Relaxed surfaces of Sc5SbSe5 (C2/m)

Miller indices refer to the conventional cell with roughly a = 12.3 Å, b = 5.6 Å, c = 7.8 Å, beta = 108.2°. A slab's termination, or an adsorbate's site, needn't be the most stable one. Unless it was free, the lattice is the bulk crystal's, which may come from another functional.

A (20-1) slab (2 Sb, 10 Sc and 10 Se atoms), relaxed in r2SCAN with the first 11 atoms held:
22
Lattice="5.5452 0 0 2.7726 8.2865 0 0 0 23.2646" pbc="T T F"
Se 2.773 2.765 10.249
Sc 2.773 5.448 10.184
Se 5.545 5.586 10.229
Sc 2.773 0.083 10.314
Se 2.773 8.232 10.269
Se 2.773 0.002 13.027
Sc 5.545 0.084 13.048
Sc 2.773 2.692 12.951
Se 5.545 2.773 12.972
Sb 2.773 5.531 12.999
Sc 5.545 5.531 12.999
Sb 5.545 8.272 7.128
Se 5.545 2.801 7.233
Se 2.773 5.515 7.409
Sc 5.545 0.086 7.679
Sc 2.773 2.796 7.702
Sc 5.545 5.442 7.674
Sc 5.545 2.653 15.582
Se 5.545 0.043 15.745
Sc 2.773 5.643 15.712
Se 2.773 2.906 15.771
Se 5.545 5.362 15.83
